Relaxed structures: R-3 MnTiO3(01-12) on Cmc21 Ge2ON2(110)

1 cell of MnTiO3(01-12) on 1 of Ge2ON2(110), with [2-1-10] along [001]; the film is strained by −0.1% and −1.7% in the plane and +0.9% along its normal. The learned potential PET-MAD placed the film on the substrate, for up to three pairs of terminations. DFT then relaxed up to 6 Å on each side of the interface, with the rest of the substrate held and the rest of the film rigid, and the same atoms of each slab alone.

The interface (16 Ge, 10 Mn, 16 N, 38 O and 10 Ti atoms), relaxed in r2SCAN+rVV10:
90
Lattice="5.1091 0 0 0 5.4668 0 0 0 50.4" pbc="T T F"
N 0.735 2.428 6.933
Ge 2.362 2.766 7.36
O 3.079 4.341 7.37
N 3.353 1.556 8.208
Ge 0.048 1.735 8.439
Ge 2.573 5.447 8.685
N 0.78 0.107 8.941
O 0.376 2.779 9.855
Ge 0.019 4.463 10.192
N 3.333 4.806 10.211
N 0.777 4.809 11.821
Ge 2.571 5.132 11.847
O 3.016 1.32 12.252
N 3.332 4.025 13.091
Ge 0.016 4.192 13.368
Ge 2.571 2.423 13.551
N 0.777 2.591 13.828
O 0.462 5.295 14.667
Ge 0.016 1.484 15.072
N 3.332 1.806 15.098
N 0.777 1.789 16.71
Ge 2.571 2.111 16.736
O 3.016 3.766 17.142
N 3.332 1.004 17.98
Ge 0.016 1.171 18.257
Ge 2.571 4.87 18.44
N 0.777 5.037 18.717
O 0.462 2.275 19.555
Ge 0.016 3.93 19.961
N 3.335 4.242 19.969
N 0.783 4.245 21.594
Ge 2.581 4.546 21.601
O 3.034 0.718 22.012
N 3.345 3.408 22.792
Ge 0.016 3.533 23.081
Ge 2.625 1.823 23.326
N 0.821 1.955 23.535
O 0.28 4.603 24.471
Ge 0.025 0.88 24.763
N 3.414 1.33 24.87
O 0.918 0.809 26.305
O 2.024 3.367 26.404
Ti 2.67 1.719 26.694
Mn 0.196 4.12 26.667
O 3.748 0.106 27.388
O 4.252 2.62 27.535
Ti 0.06 1.14 28.294
Mn 2.711 4.091 28.291
O 1.792 1.83 28.546
O 0.792 4.731 28.733
O 4.513 1.06 30.017
O 3.526 3.843 30.199
Mn 2.645 1.866 30.414
Ti 0.107 4.597 30.475
O 1.103 3.209 31.217
O 1.653 0.273 31.297
Mn 0.11 1.584 32.076
Ti 2.654 4.371 32.058
O 4.34 5.147 32.31
O 3.338 2.382 32.529
O 1.978 4.245 33.781
O 0.98 1.484 34
Mn 0.1 5.048 34.234
Ti 2.664 2.26 34.252
O 3.664 0.861 35.002
O 4.211 3.46 35.096
Ti 0.099 2.062 35.846
Mn 2.664 4.741 35.864
O 1.785 2.838 36.098
O 0.784 0.073 36.317
O 4.533 1.936 37.568
O 3.534 4.642 37.788
Mn 2.655 2.738 38.022
Ti 0.11 5.418 38.039
O 1.109 4.018 38.789
O 1.656 1.151 38.884
Mn 0.102 2.428 39.56
Ti 2.652 5.21 39.596
O 4.351 0.497 39.876
O 3.388 3.258 40.028
O 1.941 5.082 41.28
O 0.968 2.411 41.391
Mn 0.045 0.283 41.761
Ti 2.776 3.146 41.776
O 3.623 1.667 42.5
O 4.135 4.238 42.648
Ti 0.31 2.681 43.102
Mn 2.525 0.094 43.202
O 1.73 3.697 43.513
O 0.832 1.043 43.622

The strained slab of R-3 MnTiO3(01-12) alone (10 Mn, 30 O and 10 Ti atoms), relaxed in r2SCAN+rVV10:
50
Lattice="5.1091 0 0 0 5.4668 0 0 0 30.24" pbc="T T F"
O 2.008 3.257 6.375
O 1.054 0.611 6.558
Mn 0.276 4.164 6.775
Ti 2.496 1.616 6.967
O 3.74 0.089 7.386
O 4.281 2.619 7.593
Ti 0.029 1.126 8.287
Mn 2.735 4.06 8.342
O 1.798 1.885 8.68
O 0.82 4.686 8.829
O 4.519 1.025 10.052
O 3.538 3.827 10.268
Mn 2.685 1.855 10.546
Ti 0.12 4.586 10.541
O 1.115 3.201 11.309
O 1.665 0.266 11.37
Mn 0.126 1.575 12.135
Ti 2.671 4.362 12.117
O 4.356 5.138 12.368
O 3.355 2.373 12.588
O 1.995 4.236 13.839
O 0.996 1.475 14.059
Ti 2.681 2.251 14.31
Mn 0.117 5.038 14.292
O 3.68 0.852 15.06
O 4.227 3.451 15.155
Ti 0.116 2.053 15.904
Mn 2.681 4.732 15.922
O 1.802 2.828 16.156
O 0.8 0.064 16.375
O 4.549 1.926 17.627
O 3.551 4.633 17.846
Mn 2.671 2.729 18.08
Ti 0.127 5.409 18.098
O 1.125 4.009 18.848
O 1.673 1.142 18.942
Mn 0.118 2.418 19.619
Ti 2.669 5.201 19.654
O 4.367 0.488 19.935
O 3.404 3.248 20.087
O 1.958 5.073 21.339
O 0.985 2.401 21.45
Mn 0.061 0.273 21.82
Ti 2.793 3.137 21.835
O 3.64 1.658 22.559
O 4.151 4.229 22.707
Ti 0.326 2.672 23.16
Mn 2.542 0.085 23.261
O 1.746 3.688 23.571
O 0.848 1.034 23.681
